Relaxed structures: amorphous SiO2/HfO2 with an oxide layer of 75% La and 25% Ge

Each slab has the added oxide between SiO2 below and HfO2 above. Learned potentials melted, quenched and relaxed it. DFT then relaxed only its middle, for up to 12 steps.

A slab (Ge2Hf24La6O109Si24), relaxed in r2SCAN:
165
Lattice="10.5 0 0 0 10.5 0 0 0 29" pbc="T T F"
O 8.869 8.301 5.05
O 10.175 5.834 5.171
O 0.759 0.532 5.308
O 6.502 7.397 5.297
O 6.655 10.052 5.3
O 6.299 2.237 5.437
O 0.396 3.266 5.353
O 8.28 4 5.452
O 0.887 8.255 5.612
Si 10.03 7.358 5.738
Si 7.415 8.677 5.694
Si 9.808 4.388 5.846
O 5.803 4.938 5.849
Si 6.811 3.659 6.043
Si 0.844 1.93 6.158
Si 6.358 0.833 6.281
Si 0.954 9.727 6.293
Si 6.037 6.415 6.492
O 2.39 1.992 6.721
O 4.859 0.7 6.997
O 2.43 9.941 6.961
O 4.779 7.23 7.134
O 7.738 0.859 7.18
O 9.678 7.114 7.301
O 7.6 8.695 7.337
O 10.159 9.803 7.315
Si 3.263 0.778 7.432
O 10.222 1.77 7.358
O 9.866 4.404 7.461
O 6.827 3.411 7.64
O 7.197 6.24 7.651
Si 9.21 0.554 7.827
Si 8.287 7.394 8.069
O 2.878 5.903 8.202
O 4.265 3.652 8.459
Si 3.914 7.117 8.477
Si 5.758 4.278 8.74
O 1.594 3.754 8.845
Si 10.498 4.055 8.906
O 2.903 0.571 9.038
Si 3.008 4.519 9.055
O 5.225 5.836 9.076
O 9.077 0.513 9.425
O 8.753 7.86 9.55
O 3.793 8.261 9.55
O 0.827 9.048 9.736
O 9.764 2.934 9.797
O 10.224 5.367 9.818
O 6.386 3.732 10.109
Si 1.866 10.316 10.067
Si 9.8 1.498 10.523
Si 9.967 8.465 10.499
O 0.882 0.98 10.634
O 3.181 4.92 10.621
O 6.639 1.242 11.069
Si 3.906 8.572 11.221
Si 6.088 2.685 11.3
Si 9.764 5.674 11.318
O 2.731 9.747 11.349
O 8.121 5.732 11.505
O 10.331 7.202 11.521
O 4.473 2.646 11.598
O 9.424 9.495 11.578
O 5.329 8.984 11.73
Si 3.806 5.658 11.924
O 3.328 7.203 11.924
O 9.314 1.543 12.046
O 5.43 5.651 12.105
O 6.867 3.514 12.533
Si 6.931 5.162 12.489
La 7.229 10.167 12.506
O 10.375 4.918 12.602
O 1.926 2.39 13.087
Ge 3.586 2.93 13.061
O 3.128 4.755 13.143
La 0.391 0.271 13.206
O 7.443 5.513 13.983
Hf 1.028 4.077 14.126
La 9.299 7.003 14.142
O 8.957 9.169 14.236
O 6.951 1.157 14.355
O 4.65 2.747 14.386
O 10.092 2.911 14.819
La 7.527 3.16 14.986
O 0.669 5.803 15.212
O 4.041 10.27 15.25
O 0.334 0.126 15.404
O 2.164 3.378 15.63
O 2.039 7.967 15.854
Hf 5.697 0.517 15.959
Hf 4.212 3.73 16.216
O 7.148 9.739 16.23
O 5.146 5.347 16.325
Hf 0.607 1.958 16.446
Si 0.95 6.922 16.427
O 9.989 7.717 16.366
Hf 9.117 9.673 16.358
O 5.859 2.507 16.638
Hf 3.027 9.427 16.773
O 9.313 1.06 17.231
O 2.066 0.884 17.36
O 4.456 8.306 17.556
O 4.878 0.316 17.848
O 0.412 3.291 17.822
O 1.42 6.269 17.854
O 3.731 3.891 18.116
O 8.578 5.919 18.392
O 8.728 9.308 18.385
O 1.822 9.146 18.503
La 5.021 6.103 18.674
O 8.19 2.778 18.966
Hf 1.677 4.096 19.106
Hf 8.571 0.8 19.21
Hf 5.09 9.254 19.292
Hf 1.739 0.546 19.357
La 4.942 2.168 19.377
Ge 8.529 4.439 19.402
Hf 8.575 7.589 19.491
O 6.537 7.868 19.487
O 2.478 2.42 19.62
Hf 1.814 7.382 19.65
O 6.724 0.186 19.9
O 2.93 5.474 19.948
O 3.702 7.941 19.922
O 3.562 0.085 20.037
O 10.331 0.35 19.977
O 10.252 4.642 20.014
O 6.851 4.829 19.983
O 10.422 7.822 20.026
O 1.553 1.309 21.62
O 5.057 1.304 21.619
O 8.561 1.308 21.623
O 1.557 6.559 21.632
O 5.059 6.554 21.628
O 8.564 6.557 21.628
O 1.56 4.032 21.828
O 5.056 4.028 21.817
O 8.562 4.031 21.823
O 1.561 9.279 21.82
O 5.062 9.277 21.814
O 8.565 9.28 21.817
Hf 3.31 5.146 22.115
Hf 6.809 5.145 22.109
Hf 10.311 5.148 22.116
Hf 3.311 10.394 22.099
Hf 6.813 10.395 22.103
Hf 10.312 10.399 22.106
Hf 1.558 2.557 23.21
Hf 5.057 2.557 23.205
Hf 8.559 2.559 23.209
Hf 1.562 7.813 23.215
Hf 5.063 7.811 23.209
Hf 8.564 7.811 23.21
O 3.307 1.263 23.57
O 6.808 1.264 23.576
O 10.309 1.266 23.58
O 3.311 3.705 23.642
O 6.806 3.705 23.632
O 10.308 3.708 23.642
O 3.311 6.518 23.586
O 6.814 6.515 23.58
O 10.311 6.518 23.59
O 3.314 8.96 23.633
O 6.812 8.957 23.631
O 10.312 8.962 23.637

A slab (Ge2Hf24La6O109Si24), relaxed in r2SCAN:
165
Lattice="10.5 0 0 0 10.5 0 0 0 29" pbc="T T F"
O 4.819 0.511 5.069
O 2.461 5.691 5.233
O 5.513 8.206 5.221
O 1.726 8.403 5.336
O 7.354 10.024 5.337
O 10.147 10.12 5.31
O 2.208 0.648 5.397
O 3.628 3.132 5.424
O 5.112 5.533 5.41
O 7.657 6.452 5.375
O 10.402 6.494 5.603
Si 3.611 1.467 5.746
Si 5.764 9.775 5.665
Si 3.704 4.766 5.836
Si 6.106 6.777 5.813
Si 1.202 9.896 5.816
Si 1.471 6.856 5.871
Si 8.765 9.824 6.154
Si 8.962 6.721 6.345
O 8.879 8.307 6.75
O 8.666 0.412 7.344
O 3.866 1.414 7.346
O 5.441 9.821 7.272
O 6.324 6.992 7.419
O 1.096 9.805 7.42
O 8.414 3.063 7.492
O 3.632 4.993 7.457
O 1.766 6.825 7.48
O 8.94 5.704 7.625
Si 7.987 1.631 8.141
Si 5.03 0.634 8.163
O 6.371 1.542 8.213
Si 3.048 6.274 8.301
Si 8.961 4.293 8.421
O 4.09 7.516 8.5
Si 5.594 7.935 8.46
O 1.323 1.605 8.784
O 0.04 3.918 8.782
Si 1.127 10.488 8.884
O 4.579 0.309 9.637
O 6.269 8.736 9.646
O 8.329 1.5 9.695
O 8.046 4.446 9.714
O 2.272 9.739 9.72
O 10.257 10.242 9.69
Si 0.841 2.847 9.752
O 2.813 5.762 9.765
O 2.108 3.469 10.504
Si 9.478 0.837 10.593
O 5.462 6.588 10.614
Si 3.475 10.187 10.697
O 10.441 2.12 10.942
Si 3.127 4.679 10.945
Si 5.544 8.086 11.05
O 4.546 4.03 11.338
O 4.136 8.807 11.262
La 6.835 5 11.493
O 8.847 0.063 11.832
O 3.124 0.691 11.847
O 2.597 5.558 12.231
O 6.496 8.213 12.289
O 9.921 7.985 12.539
Si 9.423 9.446 12.901
O 5.872 0.144 13.123
La 4.571 2.041 13.075
O 6.556 3.479 13.118
O 2.362 3.309 13.549
Si 6.528 9.311 13.542
Si 2.094 4.876 13.622
O 0.502 5.339 13.613
O 0.241 10.136 13.574
La 1.359 7.888 13.934
O 8.129 9.318 13.97
La 1.009 1.602 14.569
O 2.764 5.753 14.817
O 5.903 8.485 14.829
O 8.502 5.222 14.895
O 3.19 8.659 14.944
O 8.54 2.261 15.009
Hf 7.069 3.662 14.965
Si 10.137 5.267 15.045
O 3.158 1.208 15.174
O 5.63 2.267 15.466
O 5.658 5.016 15.51
O 0.273 3.912 15.683
O 10.415 6.777 15.687
Si 4.539 8.671 15.816
La 8.027 7.603 16.234
O 10.414 0.117 16.251
Ge 4.142 2.016 16.373
Hf 3.996 5.38 16.417
Hf 8.605 1.045 16.502
O 3.244 3.519 16.645
O 4.715 9.967 16.745
O 7.465 9.975 16.652
O 4.684 7.351 16.833
La 0.833 3.555 17.928
O 7.34 5.978 17.888
O 9.598 8.478 17.91
O 1.952 1.347 18.034
O 7.32 1.666 18.003
O 9.81 1.724 18.033
O 9.876 5.409 18.037
O 2.193 5.709 17.952
O 4.641 1.73 18.063
O 1.765 8.722 18.147
Hf 6.063 0.029 18.183
Hf 0.499 10.392 18.203
O 4.861 5.234 18.42
Hf 0.474 7.013 18.432
O 6.677 8.461 18.418
Ge 5.921 6.793 18.7
Hf 3.217 1.489 19.548
Hf 8.495 5.192 19.613
Hf 3.266 5.425 19.636
O 4.41 10.256 19.567
Hf 8.499 1.908 19.678
O 4.438 7.251 19.686
Hf 8.408 8.713 19.671
Hf 3.093 8.773 19.684
O 9.627 10.371 19.696
O 9.743 3.536 19.834
O 2.551 3.482 19.853
O 9.633 7.019 19.991
O 7.222 3.526 20.126
O 1.863 6.962 20.126
O 1.873 10.472 20.137
O 7.119 10.491 20.071
O 7.042 6.791 20.205
O 3.053 1.717 21.763
O 8.306 1.718 21.78
O 3.048 5.216 21.762
O 8.301 5.221 21.78
O 3.054 8.73 21.764
O 8.309 8.727 21.781
O 0.523 1.718 21.967
O 5.78 1.72 21.973
O 0.52 5.217 21.963
O 5.775 5.222 21.966
O 0.526 8.719 21.968
O 5.781 8.723 21.972
Hf 1.637 3.468 22.246
Hf 1.635 6.968 22.245
Hf 1.641 10.47 22.249
Hf 6.891 3.47 22.262
Hf 6.89 6.971 22.263
Hf 6.895 10.471 22.266
Hf 4.3 1.719 23.353
Hf 9.557 1.715 23.363
Hf 4.299 5.219 23.351
Hf 9.555 5.216 23.362
Hf 4.303 8.723 23.351
Hf 9.56 8.718 23.363
O 3.006 3.471 23.72
O 8.259 3.469 23.736
O 3.006 6.972 23.714
O 8.26 6.97 23.737
O 3.009 10.474 23.724
O 8.264 10.47 23.742
O 0.202 3.467 23.781
O 5.446 3.472 23.781
O 0.203 6.964 23.779
O 5.445 6.97 23.782
O 0.207 10.467 23.784
O 5.449 10.47 23.785

A slab (Ge2Hf24La6O109Si24), relaxed in r2SCAN:
165
Lattice="10.5 0 0 0 10.5 0 0 0 29" pbc="T T F"
O 3.032 5.545 5.149
O 3.666 2.724 5.225
O 1.016 7.548 5.183
O 8.821 7.913 5.45
O 10.329 9.98 5.374
O 4.324 0.111 5.61
O 6.169 8.656 5.573
O 1.853 0.997 5.756
O 6.963 6.157 5.813
Si 2.386 6.914 5.83
O 3.54 8.05 5.811
O 9.912 2.078 5.87
Si 3.625 4.202 5.915
Si 10.304 8.427 5.852
Si 3.38 1.358 6.077
Si 7.364 7.682 6.117
Si 0.332 0.782 6.192
Si 4.714 9.126 6.154
O 7.902 3.769 6.302
O 5.187 4.408 6.282
O 10.488 4.592 6.594
Si 9.413 3.357 6.737
Si 6.7 4.818 6.659
O 2.556 3.998 7.138
O 1.871 6.428 7.314
Si 1.29 4.928 7.55
O 10.494 8.426 7.482
O 3.558 1.579 7.684
O 7.48 7.823 7.716
O 0.295 0.471 7.795
O 4.841 9.188 7.756
O 9.469 2.91 8.298
O 6.757 5.049 8.271
Si 10.331 9.633 8.571
O 4.723 3.605 8.898
Si 4.332 2.05 9.03
O 5.511 0.934 9.098
O 0.865 4.608 9.061
Si 7.691 8.337 9.232
Si 5.088 9.86 9.182
O 8.882 9.473 9.26
Si 5.828 4.59 9.49
Si 10.15 3.65 9.616
O 1.016 9.32 9.7
O 6.365 9.075 9.774
O 3.65 9.741 9.921
O 5.139 5.856 10.239
O 7.987 7.057 10.174
O 6.747 3.548 10.354
O 9.206 4.718 10.431
O 3.668 2.003 10.564
O 0.198 2.499 10.564
Si 2.376 8.93 10.568
O 2.905 7.367 10.66
Si 8.47 5.922 11.219
Si 4.3 6.751 11.34
O 5.068 8.12 11.843
O 5.363 0.428 11.877
Si 4.472 1.772 12.005
Si 6.913 3.645 11.952
La 1.208 1.274 12.069
O 7.251 5.242 12.129
O 2.067 9.485 12.056
O 9.403 6.664 12.285
O 5.432 3.079 12.46
O 7.228 9.328 12.631
Si 5.587 9.465 12.629
O 7.989 2.792 12.747
O 3.994 5.918 12.671
O 3.333 1.738 13.129
O 9.408 0.569 13.173
Si 8.369 9.856 13.649
O 0.26 2.896 13.678
Si 9.663 7.07 13.822
Ge 9.179 2.229 13.913
La 2.86 7.789 14.037
O 9.351 8.637 14.045
O 4.729 9.544 13.976
O 0.679 6.724 14.14
La 4.499 4.363 14.646
O 8.755 6.173 14.865
O 7.59 10.466 14.887
O 2.92 5.812 15.247
La 0.99 4.667 15.345
La 3.757 0.658 15.553
O 8.716 2.37 15.57
O 2.82 3.103 15.652
O 6.281 7.749 15.802
O 2.587 9.073 15.879
O 6.448 5.001 15.964
Ge 7.417 6.436 15.986
O 5.749 2.492 16.079
Hf 7.169 1.126 16.399
O 5.618 10.398 16.905
O 8.114 7.246 17.473
Hf 6.194 8.621 17.62
O 3.101 0.394 17.742
O 0.723 7.444 17.69
Hf 6.12 3.82 17.837
O 0.569 4.738 17.774
O 8.026 9.961 17.773
O 0.632 2.161 17.903
O 8.025 4.681 17.93
O 4.497 5.063 17.857
Hf 2.365 8.815 17.885
O 4.327 8.088 18.032
O 0.589 9.941 17.961
O 7.668 2.155 18.146
La 2.732 3.322 18.086
Hf 9.642 8.582 18.238
Hf 9.567 3.313 18.412
O 4.963 2.371 18.703
O 6.271 7.266 19.328
Hf 4.174 0.699 19.44
Hf 0.9 0.822 19.441
Hf 0.869 6.053 19.36
Hf 4.321 6.339 19.394
O 2.508 7.251 19.405
Hf 7.952 0.615 19.526
Hf 7.862 6.012 19.472
O 9.575 7.181 19.679
O 9.564 1.88 19.839
O 6.21 4.684 19.838
O 6.074 10.208 19.789
O 2.548 1.901 19.885
O 9.621 4.626 19.945
O 2.549 4.833 19.889
O 2.525 9.831 19.902
O 9.488 9.824 19.924
O 0.815 0.589 21.563
O 4.322 0.591 21.558
O 7.825 0.585 21.567
O 0.811 5.837 21.564
O 4.321 5.836 21.56
O 7.817 5.835 21.563
O 4.324 8.566 21.743
O 0.816 3.312 21.752
O 4.319 3.315 21.753
O 7.816 3.308 21.753
O 0.82 8.564 21.755
O 7.826 8.561 21.755
Hf 2.566 4.432 22.045
Hf 6.07 4.433 22.047
Hf 9.565 4.431 22.045
Hf 2.573 9.684 22.041
Hf 6.076 9.684 22.042
Hf 9.572 9.684 22.053
Hf 0.818 1.848 23.144
Hf 4.32 1.849 23.142
Hf 7.818 1.847 23.148
Hf 0.817 7.098 23.144
Hf 4.319 7.101 23.137
Hf 7.819 7.096 23.145
O 2.574 0.56 23.509
O 6.07 0.56 23.511
O 9.573 0.559 23.524
O 2.567 5.812 23.509
O 6.07 5.81 23.516
O 9.567 5.807 23.516
O 2.567 3.001 23.572
O 6.067 3.001 23.577
O 9.566 2.999 23.573
O 9.57 8.249 23.58
O 2.573 8.251 23.566
O 6.068 8.252 23.567

A slab (Ge2Hf24La6O109Si24), relaxed in r2SCAN:
165
Lattice="10.5 0 0 0 10.5 0 0 0 30" pbc="T T F"
O 9.397 2.346 5.49
O 0.727 4.237 5.524
O 8.346 4.826 5.497
Si 9.644 3.925 5.892
O 1.41 1.772 5.96
O 10.32 10.194 5.981
O 6.551 6.678 6.104
O 3.377 3.662 6.168
Si 10.37 1.303 6.276
Si 1.814 3.294 6.37
O 2.364 9.515 6.485
Si 7.235 5.285 6.614
O 4.699 8.564 6.709
O 6.019 4.172 6.759
Si 0.819 9.331 6.936
O 4.219 6.012 7.029
Si 5.361 7.169 7.096
Si 4.443 4.417 7.152
O 0.429 7.787 7.264
O 9.6 4.135 7.479
Si 3.451 9.07 7.613
O 9.992 1.498 7.858
O 1.483 3.366 7.968
O 7.773 5.666 8.123
O 0.869 9.965 8.436
O 2.749 7.837 8.451
Si 0.24 4.218 8.598
Si 1.226 7.245 8.613
O 5.928 7.349 8.624
O 4.053 10.207 8.616
O 4.112 3.984 8.676
O 0.948 5.666 8.709
Si 10.428 0.563 9.111
Si 7.161 6.571 9.321
O 6.408 0.657 9.419
O 8.991 10.325 9.39
Si 4.833 0.389 9.824
O 8.226 7.679 9.864
O 4.196 1.834 9.98
O 10.037 3.778 9.956
Si 3.755 3.344 10.087
Si 7.803 0.566 10.19
O 0.962 7.65 10.206
O 0.392 1.332 10.418
O 2.197 3.414 10.656
O 6.657 5.79 10.668
O 8.359 1.948 10.794
Si 9.903 2.533 10.982
O 4.68 10.042 11.155
Si 8.324 8.471 11.269
O 7.563 9.923 11.365
O 4.285 3.93 11.566
Si 0.356 7.481 11.7
O 9.799 8.73 11.784
O 10.13 6.121 12.077
Si 2.788 3.459 12.201
Si 6.433 6.313 12.198
O 7.42 7.657 12.372
O 10.219 2.93 12.464
O 5.007 6.937 12.587
O 2.937 1.937 12.796
O 1.316 7.837 13.049
La 5.758 9.578 12.963
O 2.186 4.482 13.269
O 6.965 5.234 13.307
La 9.957 4.649 13.835
O 6.717 0.926 14.063
La 3.374 6.282 14.132
Si 2.82 1.391 14.302
O 3.854 0.076 14.546
Si 0.683 7.829 14.608
O 1.304 1.16 14.751
Si 6.745 5.289 14.968
O 0.698 6.296 15.117
O 9.896 8.642 15.05
O 9.098 2.682 15.208
O 3.576 2.478 15.257
O 5.436 6.13 15.386
O 2.086 8.384 15.382
O 5.876 9.034 15.403
O 6.528 3.774 15.492
O 8.083 6.021 15.549
Hf 7.22 1.899 15.58
Si 4.849 10.181 15.831
Hf 10.473 1.682 16.212
O 3.045 5.167 16.192
La 8.067 8.213 16.406
Ge 2.842 3.457 16.462
O 5.556 0.885 16.643
O 1.1 3.328 16.554
O 8.569 0.618 16.709
Ge 2.153 9.28 16.865
O 3.863 9.648 17.04
O 1.128 0.159 17.099
La 4.988 5.513 17.823
La 1.169 5.787 17.834
O 3.698 3.362 17.972
O 9.716 7.216 18.322
O 6.824 7.174 18.395
O 1.696 8.615 18.399
O 10.209 1.852 18.462
O 6.919 4.494 18.516
O 9.819 4.529 18.47
O 6.67 1.932 18.578
O 3.213 6.639 18.591
Hf 5.041 0.563 18.78
Hf 8.361 0.784 18.768
O 3.057 1.085 18.921
Hf 8.35 5.731 19.05
O 6.918 9.867 18.979
Hf 1.171 0.332 19.243
O 9.73 9.903 19.342
O 1.553 4.133 19.742
O 4.597 9.325 19.733
Hf 3.181 2.986 20.002
Hf 6.605 3.271 20.138
Hf 10.196 3.279 20.063
O 4.804 4.171 20.145
Hf 3.048 7.971 20.077
Hf 6.391 8.213 20.081
Hf 10.292 8.162 20.131
O 5.019 1.644 20.523
O 8.452 1.817 20.522
O 1.29 6.861 20.536
O 1.247 1.794 20.623
O 8.418 4.418 20.593
O 4.898 6.996 20.613
O 8.36 7.258 20.573
O 1.477 9.441 20.619
O 3.132 2.906 22.224
O 6.632 2.908 22.224
O 10.126 2.91 22.226
O 3.131 8.158 22.236
O 6.633 8.16 22.237
O 10.125 8.161 22.238
O 3.134 0.379 22.421
O 6.635 0.38 22.424
O 10.133 0.381 22.424
O 3.134 5.633 22.427
O 6.636 5.633 22.429
O 10.134 5.634 22.431
Hf 1.384 1.495 22.707
Hf 4.885 1.494 22.707
Hf 8.383 1.498 22.709
Hf 1.384 6.747 22.721
Hf 4.886 6.746 22.721
Hf 8.384 6.75 22.724
Hf 3.134 4.157 23.81
Hf 6.635 4.157 23.812
Hf 10.134 4.159 23.813
Hf 3.134 9.413 23.816
Hf 6.634 9.412 23.819
Hf 10.133 9.414 23.82
O 1.385 0.06 24.238
O 4.883 0.06 24.239
O 8.384 0.061 24.241
O 1.383 2.864 24.178
O 4.884 2.863 24.179
O 8.382 2.865 24.184
O 1.387 5.305 24.244
O 4.884 5.304 24.242
O 8.386 5.306 24.245
O 1.381 8.118 24.191
O 4.883 8.117 24.192
O 8.381 8.118 24.199

A slab (Ge2Hf24La6O109Si24), relaxed in r2SCAN:
165
Lattice="10.5 0 0 0 10.5 0 0 0 29" pbc="T T F"
O 9.19 0.723 5.031
O 6.332 1.3 5.01
O 3.861 0.31 5.173
O 1.359 10.039 5.257
O 3.289 8.157 5.437
O 3.444 5.372 5.59
Si 7.74 1.018 5.784
Si 2.856 9.693 5.819
Si 10.483 0.13 5.902
Si 4.929 1.329 5.864
O 4.402 2.863 5.944
Si 3.821 6.833 6.216
O 5.456 6.79 6.233
Si 3.469 4.04 6.539
O 7.414 4.981 6.503
O 1.947 3.514 6.589
O 8.003 7.577 6.599
O 7.447 10.14 6.566
O 9.841 3.925 6.737
O 0.426 1.409 6.772
O 7.867 2.301 6.771
O 9.927 9.384 6.775
Si 6.879 6.454 6.928
Si 0.567 2.962 7.163
Si 8.284 3.799 7.199
Si 8.409 9.022 7.204
O 5.157 0.792 7.397
O 3.045 9.826 7.45
O 3.082 6.84 7.694
O 3.98 4.497 8.044
O 5.314 8.679 8.217
Si 4.472 10.071 8.223
O 6.716 6.516 8.547
O 0.556 2.949 8.781
O 8.104 3.951 8.79
O 8.279 9.181 8.796
Si 3.393 5.778 8.85
Si 5.683 7.517 9.314
O 2.216 5.087 9.681
O 5.704 3.391 9.841
O 4.46 6.539 9.826
O 4.438 10.493 9.765
Si 0.877 4.098 9.927
Si 7.182 3.8 10.1
O 10.218 5.18 10.169
Si 8.054 8.614 10.329
O 6.471 8.228 10.515
O 8.862 7.278 10.662
O 0.884 7.377 11.146
O 1.333 3.264 11.171
O 2.791 9.083 11.176
Si 3.758 10.373 11.232
La 3.89 3.361 11.317
Si 10.08 6.383 11.282
O 2.954 1.257 11.396
O 8.421 9.775 11.395
O 7.668 4.001 11.555
Si 1.505 8.58 12.004
O 0.463 9.865 12.098
O 4.78 10.24 12.484
Si 9.421 10.033 12.637
O 9.956 5.896 12.776
La 1.281 1.949 13.018
O 9.345 1.113 13.062
O 5.107 2.226 13.126
O 2.704 3.924 13.224
O 1.84 8.199 13.519
Si 4.565 0.811 13.724
O 9.21 9.117 13.927
La 6.956 3.595 13.991
O 2.986 0.84 14.136
O 4.351 7.623 14.363
O 9.391 3.196 14.645
Si 9.373 1.587 14.711
O 4.932 4.804 14.721
Si 2.814 7.631 14.7
Ge 3.223 4.561 14.758
O 7.71 5.488 14.792
La 10.041 5.549 15.025
O 2.257 6.08 14.952
O 5.225 0.342 15.143
O 7.891 1.088 15.094
O 0.319 1.085 15.164
O 7.099 8.793 15.473
Si 8.694 8.861 15.48
La 6.033 6.789 15.649
O 2.471 3.483 15.918
O 9.401 7.496 16.043
O 2.495 8.538 16.038
Ge 6.511 0.934 16.183
O 6.137 2.649 16.324
La 2.275 0.564 16.415
O 9.265 9.858 16.632
O 6.56 0.057 17.695
O 0.539 4.579 17.8
O 3.658 1.812 17.9
O 7.941 4.725 17.943
O 4.697 7.229 17.881
Hf 2.506 3.681 17.955
O 4.486 4.298 18.015
O 2.651 5.908 17.989
O 0.671 7.277 18.05
Hf 2.611 7.981 18.024
O 0.813 2.082 18.115
O 7.996 2.155 18.123
Hf 9.643 8.513 18.128
Hf 6.304 3.473 18.248
O 7.686 7.685 18.201
O 1.258 9.735 18.368
Hf 9.578 3.415 18.524
O 3.953 9.598 18.526
Hf 5.91 8.687 18.633
O 9.31 10.075 19.416
Hf 4.296 0.816 19.543
Hf 4.241 5.78 19.511
Hf 0.902 5.877 19.534
Hf 0.667 0.725 19.597
Hf 7.71 0.767 19.577
Hf 7.84 6.074 19.596
O 5.952 2.133 19.837
O 6.148 4.873 19.76
O 2.491 4.494 19.91
O 9.571 4.792 19.938
O 2.594 7.296 20.046
O 9.544 7.323 20.015
O 2.492 1.5 20.142
O 9.541 2.03 20.095
O 5.988 7.318 20.112
O 6.088 10.071 20.062
O 0.775 0.866 21.711
O 4.272 0.867 21.712
O 7.774 0.866 21.712
O 0.776 6.117 21.715
O 4.273 6.116 21.716
O 7.771 6.118 21.716
O 0.773 3.388 21.904
O 4.273 3.388 21.908
O 7.774 3.388 21.906
O 0.773 8.637 21.906
O 4.276 8.64 21.905
O 7.772 8.638 21.909
Hf 2.522 2.27 22.196
Hf 6.023 2.271 22.197
Hf 9.523 2.27 22.196
Hf 2.524 7.52 22.199
Hf 6.022 7.519 22.202
Hf 9.523 7.52 22.2
Hf 0.774 4.853 23.294
Hf 4.272 4.854 23.297
Hf 7.773 4.854 23.295
Hf 0.774 10.105 23.292
Hf 4.275 10.105 23.294
Hf 7.774 10.103 23.295
O 2.522 0.894 23.669
O 6.024 0.888 23.664
O 9.523 0.89 23.665
O 2.521 3.702 23.723
O 6.024 3.699 23.726
O 9.524 3.7 23.724
O 2.523 6.144 23.672
O 6.02 6.139 23.671
O 9.523 6.141 23.669
O 6.022 8.948 23.73
O 2.525 8.954 23.722
O 9.524 8.95 23.727

A slab (Ge2Hf24La6O109Si24), relaxed in r2SCAN:
165
Lattice="10.5 0 0 0 10.5 0 0 0 29" pbc="T T F"
O 3.067 4.83 5.052
O 4.667 7.1 5.12
O 5.625 4.54 5.172
O 2.52 8.545 5.247
O 5.421 1.825 5.433
O 1.335 2.779 5.461
O 0.708 10.421 5.504
Si 4.436 5.567 5.566
O 0.04 7.7 5.582
O 4.965 9.688 5.564
O 9.241 5.176 5.692
O 7.597 3.036 5.931
Si 4.02 8.399 5.856
O 3.071 0.876 5.953
Si 5.995 3.208 6.037
Si 1.106 8.886 5.964
Si 1.522 1.25 6.067
Si 2.011 4.146 6.094
Si 4.64 0.647 6.198
Si 10.241 6.297 6.36
O 1.077 5.396 6.548
Si 8.636 4.002 6.662
O 4.352 5.691 7.187
O 9.753 3.099 7.403
O 2.792 3.655 7.447
O 3.855 8.33 7.486
O 1.115 1.322 7.612
O 5.402 3.393 7.561
O 1.316 8.785 7.591
O 5.012 0.699 7.782
O 7.817 4.798 7.818
O 9.558 6.74 7.779
Si 4.153 4.334 8.046
Si 10.461 2.067 8.42
Si 2.661 8.774 8.508
Si 8.626 5.834 8.748
O 2.922 10.25 9.069
Si 4.399 0.38 9.244
O 9.443 1.13 9.214
O 0.702 3.114 9.477
O 4.108 4.402 9.652
O 7.839 6.907 9.672
O 2.495 7.771 9.729
O 9.332 4.901 9.924
O 4.164 1.758 10.029
O 8.236 9.475 10.04
O 10.313 7.866 10.102
O 5.283 9.826 10.076
Si 0.316 4.388 10.383
O 1.258 5.715 10.366
Si 8.754 8.039 10.54
Si 8.793 0.429 10.555
Si 1.235 7.325 10.625
Si 4.275 3.185 10.724
O 7.494 1.34 10.983
O 5.423 7.328 11.175
O 5.812 3.294 11.254
Si 5.231 8.887 11.411
O 9.765 0.217 11.78
O 3.135 3.228 11.877
O 0.508 3.924 11.934
La 6.834 5.815 11.948
Si 6.777 2.253 12.089
O 8.599 7.609 12.083
O 1.42 8.057 12.087
O 3.816 9.254 12.153
O 6.441 9.354 12.4
Si 1.951 4.021 12.691
O 7.813 3.215 12.873
O 2.415 5.556 12.931
Si 2.502 8.922 13.011
O 5.158 4.96 13.134
O 5.821 1.411 13.16
O 1.872 10.267 13.627
La 9.847 9.354 13.667
Ge 6.391 10.306 13.855
O 1.798 3.271 14.105
O 2.701 7.976 14.322
Ge 2.906 6.264 14.455
La 3.344 1.471 14.606
O 7.938 10.474 14.557
Si 5.396 4.96 14.712
Hf 8.338 3.483 14.818
O 5.132 9.578 14.831
O 7.004 5.176 14.927
O 9.653 4.898 15.225
O 4.485 6.228 15.239
O 4.781 3.651 15.467
O 9.818 8.126 15.538
O 9.838 2.374 15.657
O 1.851 5.608 15.658
Hf 0.771 3.806 15.907
O 7.273 2.606 16.18
O 4.934 1.048 16.3
O 2.019 2.212 16.515
La 8.595 6.757 16.613
O 6.353 7.633 16.857
Hf 5.228 9.451 16.868
Hf 5.48 2.679 17.153
La 8.67 1.225 17.553
O 0.462 4.757 17.731
La 2.008 6.631 17.842
O 6.836 10.089 17.83
O 3.505 10.313 17.929
O 7.041 5.082 17.958
O 0.385 0.283 18.131
O 3.851 5.239 18.09
O 4.101 7.976 18.078
Hf 2.185 1.318 18.328
Hf 5.554 6.433 18.309
O 3.988 2.488 18.568
O 6.689 2.389 18.753
O 9.097 8.326 18.809
O 9.189 2.908 19.114
O 1.721 8.215 19.44
O 1.724 2.826 19.597
Hf 7.411 4.003 19.624
Hf 0.146 4.129 19.648
Hf 0.071 9.426 19.585
Hf 3.528 4.055 19.697
O 6.212 7.568 19.734
Hf 7.238 9.243 19.663
Hf 3.582 9.263 19.677
O 5.45 4.928 20.102
O 1.939 5.347 20.086
O 5.396 10.187 20.149
O 8.869 0.019 20.158
O 2.097 0.127 20.151
O 9.002 5.265 20.172
O 0.205 4.046 21.793
O 3.702 4.045 21.794
O 7.202 4.045 21.792
O 0.203 9.296 21.791
O 3.702 9.295 21.792
O 7.203 9.296 21.79
O 0.205 1.323 21.986
O 3.704 1.323 21.987
O 7.203 1.322 21.985
O 0.204 6.573 21.986
O 3.704 6.571 21.989
O 7.205 6.572 21.985
Hf 1.953 0.21 22.276
Hf 5.453 0.209 22.275
Hf 8.954 0.21 22.274
Hf 1.953 5.459 22.278
Hf 5.453 5.458 22.277
Hf 8.954 5.459 22.277
Hf 0.204 2.794 23.375
Hf 3.704 2.794 23.377
Hf 7.204 2.794 23.376
Hf 0.204 8.046 23.376
Hf 3.705 8.045 23.377
Hf 7.204 8.045 23.373
O 8.953 4.088 23.749
O 1.951 9.34 23.75
O 5.454 9.34 23.749
O 8.952 9.339 23.747
O 1.955 1.647 23.8
O 5.454 1.649 23.8
O 8.953 1.647 23.799
O 1.951 4.089 23.753
O 5.453 4.09 23.752
O 1.954 6.898 23.802
O 5.455 6.9 23.799
O 8.954 6.898 23.801
